Relaxed structures: P4/mmm Sr2Nb5O9(001) on P212121 KAs(001)

5 cells of Sr2Nb5O9(001) on 2 of KAs(001), with [120] along [110]; the film is strained by +1.3% and −2.2% in the plane and +0.4% along its normal. The learned potential PET-MAD placed the film on the substrate, for up to three pairs of terminations. DFT then relaxed up to 6 Å on each side of the interface, with the rest of the substrate held and the rest of the film rigid, and the same atoms of each slab alone.

The interface (32 As, 32 K, 25 Nb, 45 O and 10 Sr atoms), relaxed in r2SCAN+rVV10:
144
Lattice="6.4013 6.6334 0 -6.4013 6.6334 0 0 0 48" pbc="T T F"
K -2.206 2.47 7.156
K -2.206 9.103 7.156
As 1.051 2.151 8.235
As 1.051 8.785 8.235
K -0.416 5.923 8.631
K -0.416 12.556 8.631
As -3.738 7.055 9.079
As 2.663 7.055 9.079
As -0.565 2.9 9.95
As -0.565 9.533 9.95
K -3.788 4.042 10.464
K 2.613 4.042 10.464
As -2.114 7.803 10.827
As 4.288 7.802 10.827
K -5.294 7.62 11.987
K 1.107 7.62 11.987
K -1.087 4.332 12.834
K -1.087 10.965 12.834
As -4.292 4.491 13.997
As 2.109 4.491 13.997
K -2.58 7.353 14.35
K 3.821 7.353 14.35
As -5.807 6.214 14.934
As 0.594 6.214 14.934
As -2.607 3.736 15.688
As -2.607 10.369 15.688
K 0.62 2.598 16.272
K 0.62 9.231 16.272
As -1.091 5.459 16.626
As -1.092 12.092 16.626
K -4.287 5.618 17.788
K 2.114 5.618 17.788
K -2.114 2.302 18.61
K -2.114 8.935 18.61
As 1.092 2.142 19.772
As 1.091 8.776 19.772
K -0.62 5.914 20.126
K -0.62 12.548 20.126
As -3.795 7.053 20.71
As 2.607 7.053 20.71
As -0.594 2.897 21.464
As -0.594 9.531 21.464
K -3.821 4.036 22.048
K 2.581 4.036 22.048
As -2.109 7.808 22.401
As 4.292 7.808 22.401
K -5.315 7.648 23.564
K 1.087 7.648 23.564
K -1.041 10.824 24.485
K -1.223 3.787 24.645
K -2.466 7.295 25.642
As 1.99 11.188 25.654
As 2.287 3.764 25.798
K 3.655 7.021 25.936
As 0.802 5.659 26.287
As -5.921 6.362 26.418
As -2.002 9.994 27.476
As -3.133 3.915 27.588
As -0.988 5.423 27.945
As -0.91 12.01 28.198
K -0.725 2.165 28.257
K 0.705 8.385 28.579
K -3.438 7.039 28.784
K 1.948 4.346 28.993
O 0.086 3.558 30.738
O -2.493 4.947 30.725
Nb -0.587 5.574 30.726
O 1.37 6.268 30.664
O -1.214 7.582 30.677
O -3.767 8.907 30.711
O 2.657 8.877 30.686
Nb -1.823 9.598 30.742
O 0.118 10.164 30.705
Nb 2.032 10.861 30.735
O 3.891 4.913 30.753
O -5.009 6.246 30.754
Nb 3.331 6.905 30.786
O 5.221 7.603 30.751
Nb 0.736 1.561 30.899
Nb 1.366 6.248 32.749
Nb 0.085 3.604 32.791
O 2.008 4.258 32.849
Nb -2.473 4.915 32.789
Nb 3.931 4.918 32.798
Nb -5.027 6.23 32.805
Nb -1.192 7.578 32.755
Nb 5.201 7.565 32.815
O 0.73 8.232 32.838
Nb -3.736 8.904 32.79
Nb 2.648 8.903 32.756
Nb 0.089 10.219 32.773
O -1.834 2.928 32.866
O -3.107 6.908 32.858
O -0.548 12.208 32.863
Nb 0.731 1.601 34.806
Nb -0.551 5.584 34.799
Nb 3.281 6.907 34.805
Nb -1.826 9.556 34.804
Nb 2.012 10.88 34.805
O 1.365 6.249 34.925
O -1.188 7.569 34.943
O -3.749 8.899 34.948
O 2.643 8.893 34.943
O 0.091 10.217 34.944
O 0.093 3.595 34.964
O -2.47 4.918 34.952
O 3.925 4.914 34.969
O -5.029 6.24 34.971
O 5.206 7.573 34.966
Sr -1.834 2.935 36.672
Sr 2.006 4.262 36.672
Sr -3.115 6.915 36.672
Sr 0.726 8.242 36.672
Sr -0.554 12.222 36.672
O 0.731 1.592 36.896
O -0.549 5.572 36.896
O 3.292 6.899 36.896
O -1.829 9.552 36.896
O 2.012 10.879 36.896
Nb 0.726 1.604 38.853
O 0.087 3.588 38.858
O -2.475 4.925 38.855
O 3.928 4.915 38.858
Nb -0.554 5.584 38.853
O -5.034 6.241 38.858
O 1.366 6.251 38.855
Nb 3.287 6.911 38.853
O -1.194 7.568 38.858
O 5.206 7.578 38.855
O -3.756 8.905 38.855
O 2.647 8.895 38.858
Nb -1.834 9.564 38.853
O 0.085 10.231 38.855
Nb 2.007 10.891 38.853
Sr -1.841 2.944 40.487
Sr 2 4.27 40.487
Sr -3.121 6.924 40.487
Sr 0.72 8.25 40.487
Sr -0.561 12.23 40.487
O 0.741 1.574 40.809
O -0.539 5.554 40.809
O 3.301 6.881 40.809
O -1.82 9.534 40.809
O 2.021 10.861 40.809

The strained slab of P4/mmm Sr2Nb5O9(001) alone (25 Nb, 45 O and 10 Sr atoms), relaxed in r2SCAN+rVV10:
80
Lattice="6.4013 6.6334 0 -6.4013 6.6334 0 0 0 24" pbc="T T F"
O 0.077 3.595 6.98
O -2.484 4.922 6.968
O 3.918 4.922 6.98
O -5.044 6.248 6.98
O 1.357 6.249 6.968
O -1.203 7.575 6.98
O 5.197 7.575 6.968
O -3.764 8.902 6.968
O 2.637 8.902 6.98
O 0.076 10.229 6.968
Nb 0.717 1.605 7.067
Nb -0.563 5.585 7.067
Nb 3.277 6.912 7.067
Nb -1.844 9.565 7.067
Nb 1.997 10.892 7.067
Nb 0.076 3.595 9.023
Nb -2.484 4.922 9.029
Nb 3.917 4.922 9.023
Nb -5.045 6.249 9.023
Nb 1.357 6.249 9.029
Nb -1.204 7.575 9.023
Nb 5.197 7.575 9.029
Nb -3.764 8.902 9.029
Nb 2.637 8.902 9.023
Nb 0.076 10.229 9.029
O -1.844 2.932 9.127
O 1.997 4.258 9.127
O -3.124 6.912 9.127
O 0.717 8.239 9.127
O -0.564 12.219 9.127
Nb 0.717 1.604 11.062
Nb -0.563 5.584 11.063
Nb 3.278 6.911 11.063
Nb -1.843 9.564 11.062
Nb 1.997 10.891 11.063
O 0.077 3.594 11.21
O -2.484 4.922 11.199
O 3.918 4.921 11.21
O -5.044 6.247 11.21
O 1.357 6.249 11.199
O -1.203 7.574 11.21
O 5.197 7.575 11.199
O -3.764 8.902 11.199
O 2.638 8.901 11.21
O 0.076 10.229 11.199
Sr -1.847 2.939 12.924
Sr 1.994 4.266 12.924
Sr -3.127 6.919 12.924
Sr 0.714 8.246 12.924
Sr -0.566 12.226 12.924
O 0.719 1.596 13.148
O -0.561 5.576 13.148
O 3.28 6.903 13.148
O -1.841 9.556 13.148
O 2 10.883 13.148
Nb 0.714 1.608 15.105
O 0.075 3.592 15.11
O -2.487 4.929 15.108
O 3.916 4.919 15.11
Nb -0.566 5.588 15.105
O -5.046 6.245 15.11
O 1.353 6.255 15.108
Nb 3.275 6.915 15.105
O -1.206 7.572 15.11
O 5.194 7.582 15.108
O -3.768 8.909 15.108
O 2.635 8.899 15.11
Nb -1.846 9.569 15.105
O 0.073 10.236 15.108
Nb 1.995 10.895 15.105
Sr -1.853 2.948 16.739
Sr 1.988 4.274 16.739
Sr -3.133 6.928 16.739
Sr 0.707 8.254 16.739
Sr -0.573 12.234 16.739
O 0.729 1.578 17.061
O -0.551 5.558 17.061
O 3.289 6.885 17.061
O -1.832 9.538 17.061
O 2.009 10.865 17.061

The interface (32 As, 32 K, 25 Nb, 45 O and 10 Sr atoms), relaxed in r2SCAN+rVV10:
144
Lattice="6.4013 6.6334 0 -6.4013 6.6334 0 0 0 48" pbc="T T F"
K -2.206 2.47 7.073
K -2.206 9.103 7.073
As 1.051 2.151 8.152
As 1.051 8.785 8.152
K -0.416 5.923 8.548
K -0.416 12.556 8.548
As -3.738 7.055 8.996
As 2.663 7.055 8.996
As -0.565 2.9 9.867
As -0.565 9.533 9.867
K -3.788 4.042 10.381
K 2.613 4.042 10.381
As -2.114 7.803 10.744
As 4.288 7.802 10.744
K -5.294 7.62 11.904
K 1.107 7.62 11.904
K -1.087 4.332 12.751
K -1.087 10.965 12.751
As -4.292 4.491 13.914
As 2.109 4.491 13.914
K -2.58 7.353 14.267
K 3.821 7.353 14.267
As -5.807 6.214 14.851
As 0.594 6.214 14.851
As -2.607 3.736 15.605
As -2.607 10.369 15.605
K 0.62 2.598 16.189
K 0.62 9.231 16.189
As -1.091 5.459 16.543
As -1.092 12.092 16.543
K -4.287 5.618 17.706
K 2.114 5.618 17.706
K -2.114 2.302 18.527
K -2.114 8.935 18.527
As 1.092 2.142 19.689
As 1.091 8.776 19.689
K -0.62 5.914 20.043
K -0.62 12.548 20.043
As -3.795 7.053 20.627
As 2.607 7.053 20.627
As -0.594 2.897 21.381
As -0.594 9.531 21.381
K -3.821 4.036 21.965
K 2.581 4.036 21.965
As -2.109 7.808 22.318
As 4.292 7.808 22.318
K -5.315 7.648 23.481
K 1.087 7.648 23.481
K -1.072 4.147 24.417
K -1.216 10.563 24.478
K 4.018 7.241 25.483
As 2.15 10.703 25.529
As 2.102 4.481 25.761
K -2.625 7.214 25.832
As -5.745 5.966 26.113
As 0.413 6.135 26.495
As -2.547 3.37 27.289
As 3.636 3.956 27.657
K 0.15 9.265 27.901
K 0.718 2.306 27.974
As -0.876 12.305 28.001
As -1.074 5.161 28.221
K 2.777 7.078 28.45
K -4.117 5.643 28.724
O -4.891 8.17 30.711
Sr -1.533 3.236 30.937
O -4.013 4.364 30.903
O 0.402 6.38 30.908
O 3.572 7.381 30.872
O -0.922 9.652 30.894
Sr 2.586 4.767 30.976
Sr -2.276 7.485 30.996
Sr 0.092 12.518 31.096
Sr 1.348 8.656 31.307
O 0.666 3.926 32.442
O -1.854 5.313 32.496
O -0.588 1.286 32.578
Nb 1.337 1.96 32.624
O 4.546 5.276 32.607
O -3.149 9.32 32.611
Nb 0.072 5.922 32.745
Nb -3.773 4.68 32.82
O -4.384 6.593 32.842
Nb 3.905 7.268 32.804
Nb -1.231 9.952 32.802
O 3.286 9.262 32.925
O -0.599 7.913 33.009
O 0.686 10.636 33
O 2.015 6.551 33.051
O 1.317 2.017 34.61
O -3.64 4.656 34.74
O -0.01 5.735 34.694
O 4.072 7.219 34.73
O -1.346 9.974 34.731
Sr -2.479 7.26 34.939
Sr -1.206 3.259 34.961
Sr 2.612 4.596 34.96
Sr 1.35 8.578 34.95
Sr 0.085 12.566 34.97
O -0.562 1.275 36.659
O 0.717 3.926 36.661
O -1.842 5.255 36.659
O 4.558 5.253 36.661
O -4.404 6.58 36.661
O 1.999 6.582 36.659
O -0.563 7.906 36.661
O -3.122 9.235 36.659
O 3.277 9.233 36.661
O 0.718 10.562 36.659
Nb 1.357 1.938 36.803
Nb -3.764 4.592 36.803
Nb 0.076 5.918 36.803
Nb 3.917 7.245 36.803
Nb -1.204 9.898 36.803
O -1.204 3.262 38.723
O 2.637 4.588 38.723
O -2.484 7.242 38.723
O 1.357 8.568 38.723
O 0.077 12.548 38.723
Nb -0.565 1.272 38.847
Nb -1.845 5.252 38.847
Nb 1.996 6.579 38.847
Nb -3.125 9.232 38.847
Nb 0.716 10.559 38.847
Nb 0.719 3.919 38.859
Nb 4.56 5.246 38.859
Nb -4.402 6.573 38.859
Nb -0.561 7.899 38.859
Nb 3.279 9.226 38.859
Nb 1.354 1.943 40.799
Nb -3.767 4.597 40.799
Nb 0.074 5.923 40.799
Nb 3.914 7.25 40.799
Nb -1.207 9.903 40.799
O -0.562 1.27 40.927
O 0.719 3.927 40.907
O -1.842 5.251 40.927
O 4.56 5.254 40.907
O -4.402 6.581 40.907
O 1.999 6.577 40.927
O -0.561 7.907 40.907
O -3.122 9.231 40.927
O 3.28 9.234 40.907
O 0.718 10.557 40.927

The strained slab of P4/mmm Sr2Nb5O9(001) alone (25 Nb, 45 O and 10 Sr atoms), relaxed in r2SCAN+rVV10:
80
Lattice="6.4013 6.6334 0 -6.4013 6.6334 0 0 0 24" pbc="T T F"
O 1.501 1.604 6.947
O -3.883 4.43 7.001
O 0.273 6.235 6.992
O 3.649 7.402 6.986
O -1.045 9.655 7
Sr -1.433 3.22 7.222
Sr 2.557 4.898 7.191
Sr -2.432 7.446 7.219
Sr 1.323 8.621 7.231
Sr 0.272 12.606 7.221
O 0.671 3.944 8.67
O -1.854 5.303 8.742
O 4.586 5.308 8.728
O -0.576 1.318 8.775
Nb 1.347 2.013 8.84
O -3.154 9.355 8.837
Nb -3.768 4.643 8.949
Nb 0.048 5.965 8.909
Nb 3.92 7.279 8.926
Nb -1.218 9.977 8.908
O -4.373 6.592 8.991
O 3.28 9.263 9.034
O 0.702 10.628 9.016
O 2.006 6.575 9.085
O -0.594 7.926 9.094
O 1.323 2.005 10.809
O -3.69 4.62 10.886
O 0.025 5.789 10.853
O 4.024 7.216 10.866
O -1.281 9.994 10.861
Sr -1.21 3.275 11.145
Sr 2.628 4.609 11.132
Sr -2.487 7.266 11.108
Sr 1.35 8.595 11.078
Sr 0.084 12.565 11.126
O -0.561 1.283 12.807
O 0.717 3.934 12.81
O -1.842 5.263 12.807
O 4.558 5.261 12.81
O -4.404 6.588 12.81
O 1.999 6.59 12.807
O -0.563 7.914 12.81
O -3.122 9.243 12.807
O 3.278 9.241 12.81
O 0.719 10.57 12.807
Nb 1.357 1.946 12.952
Nb -3.764 4.599 12.952
Nb 0.077 5.926 12.952
Nb 3.918 7.253 12.952
Nb -1.203 9.906 12.952
O -1.203 3.269 14.871
O 2.638 4.596 14.871
O -2.484 7.249 14.871
O 1.357 8.576 14.871
O 0.077 12.556 14.871
Nb -0.564 1.28 14.995
Nb 0.72 3.927 15.008
Nb -1.844 5.26 14.995
Nb 4.56 5.254 15.008
Nb -4.402 6.58 15.008
Nb 1.996 6.586 14.995
Nb -0.561 7.907 15.008
Nb -3.124 9.24 14.995
Nb 3.28 9.234 15.008
Nb 0.716 10.567 14.995
Nb 1.354 1.951 16.948
Nb -3.767 4.604 16.948
Nb 0.074 5.931 16.948
Nb 3.915 7.258 16.948
Nb -1.206 9.911 16.948
O -0.561 1.278 17.075
O 0.72 3.935 17.056
O -1.842 5.258 17.075
O 4.56 5.262 17.056
O -4.401 6.588 17.056
O 1.999 6.585 17.075
O -0.561 7.915 17.056
O -3.122 9.238 17.075
O 3.28 9.242 17.056
O 0.719 10.565 17.075
